Relaxed structures: P-3m1 La2O2S(0001) on P63/mmc MoTe2(0001)

3 cells of La2O2S(0001) on 4 of MoTe2(0001), with [01-10] along [11-20]; the film is strained by +1.3% and +1.3% in the plane and −1.0% along its normal. The learned potential PET-MAD placed the film on the substrate, for up to three pairs of terminations. DFT then relaxed up to 6 Å on each side of the interface, with the rest of the substrate held and the rest of the film rigid, and the same atoms of each slab alone.

The interface (18 La, 16 Mo, 18 O, 9 S and 32 Te atoms), relaxed in r2SCAN+rVV10:
93
Lattice="7.0916 0 0 -3.5458 6.1415 0 0 0 60.48" pbc="T T F"
Te 1.768 1.024 6.918
Te 5.314 1.024 6.918
Te -0.005 4.094 6.918
Te 3.541 4.094 6.918
Mo -0.007 2.048 8.707
Mo 3.539 2.048 8.707
Mo -1.78 5.119 8.707
Mo 1.766 5.119 8.707
Te 1.767 1.024 10.501
Te 5.313 1.024 10.501
Te -0.006 4.094 10.501
Te 3.54 4.094 10.501
Te 0 2.047 13.979
Te 3.546 2.047 13.979
Te -1.773 5.118 13.979
Te 1.773 5.118 13.979
Mo 1.773 1.024 15.774
Mo 5.319 1.024 15.774
Mo 0 4.094 15.774
Mo 3.546 4.094 15.774
Te 0 2.047 17.57
Te 3.546 2.047 17.57
Te -1.773 5.118 17.57
Te 1.773 5.118 17.57
Te 1.773 1.024 21.099
Te 5.319 1.024 21.099
Te 0 4.094 21.099
Te 3.546 4.094 21.099
Mo 0 2.047 22.894
Mo 3.546 2.047 22.894
Mo -1.773 5.118 22.894
Mo 1.773 5.118 22.894
Te 1.773 1.024 24.689
Te 5.319 1.024 24.689
Te 0 4.094 24.689
Te 3.546 4.094 24.689
Te -0.031 2.042 28.175
Te 3.509 2.041 28.176
Te -1.799 5.105 28.175
Te 1.744 5.118 28.176
Mo 1.732 1.008 29.966
Mo 5.287 1.023 29.969
Mo -0.023 4.086 29.972
Mo 3.515 4.093 29.967
Te 3.499 2.042 31.742
Te -0.03 2.045 31.77
Te -1.795 5.098 31.766
Te 1.743 5.119 31.765
O 3.867 2.019 34.91
O 0.296 4.058 34.881
O -3.25 6.122 34.872
La 1.469 2.021 35.415
La -2.055 4.071 35.416
La 1.489 6.109 35.416
S -0.875 2.018 37.34
S 2.661 4.068 37.337
S -0.886 6.112 37.337
La 3.844 2.019 39.256
La 0.298 4.066 39.257
La -3.248 6.114 39.257
O 1.48 2.018 39.881
O -2.066 4.066 39.881
O 1.48 6.113 39.881
O 3.842 2.021 41.648
O 0.296 4.069 41.648
O -3.25 6.116 41.648
La 1.479 2.021 42.271
La -2.067 4.068 42.271
La 1.479 6.115 42.271
S -0.885 2.019 44.195
S 2.661 4.066 44.195
S -0.885 6.114 44.195
La 3.843 2.018 46.119
La 0.298 4.066 46.119
La -3.248 6.113 46.119
O 1.48 2.018 46.743
O -2.066 4.066 46.743
O 1.48 6.113 46.743
O 3.842 2.021 48.51
O 0.296 4.069 48.51
O -3.25 6.116 48.51
La 1.472 2.017 49.13
La -2.074 4.064 49.13
La 1.472 6.111 49.13
S -0.889 2.018 51.073
S 2.657 4.065 51.073
S -0.889 6.112 51.073
La 3.838 2.013 53.022
La 0.292 4.06 53.022
La -3.254 6.107 53.022
O 1.476 2.013 53.573
O -2.07 4.06 53.573
O 1.476 6.107 53.573

The strained slab of P-3m1 La2O2S(0001) alone (18 La, 18 O and 9 S atoms), relaxed in r2SCAN+rVV10:
45
Lattice="7.0916 0 0 -3.5458 6.1415 0 0 0 32" pbc="T T F"
O 3.829 2.016 6.655
O 0.283 4.06 6.655
O -3.265 6.109 6.655
La 1.462 2.017 7.205
La -2.083 4.063 7.205
La 1.464 6.111 7.205
S -0.9 2.015 9.133
S 2.646 4.062 9.133
S -0.9 6.109 9.133
La 3.828 2.014 11.056
La 0.282 4.062 11.056
La -3.264 6.109 11.056
O 1.465 2.014 11.684
O -2.081 4.061 11.684
O 1.465 6.108 11.684
O 3.826 2.017 13.451
O 0.28 4.064 13.451
O -3.265 6.111 13.451
La 1.463 2.016 14.074
La -2.082 4.063 14.074
La 1.463 6.111 14.074
S -0.9 2.015 15.998
S 2.646 4.062 15.998
S -0.9 6.109 15.998
La 3.828 2.014 17.922
La 0.282 4.061 17.922
La -3.264 6.108 17.922
O 1.465 2.014 18.546
O -2.081 4.061 18.546
O 1.465 6.108 18.546
O 3.826 2.017 20.313
O 0.28 4.064 20.313
O -3.265 6.111 20.313
La 1.457 2.012 20.933
La -2.089 4.059 20.933
La 1.457 6.107 20.933
S -0.904 2.013 22.876
S 2.641 4.061 22.876
S -0.904 6.108 22.876
La 3.823 2.009 24.825
La 0.277 4.056 24.825
La -3.269 6.103 24.825
O 1.461 2.009 25.376
O -2.085 4.056 25.376
O 1.461 6.103 25.376
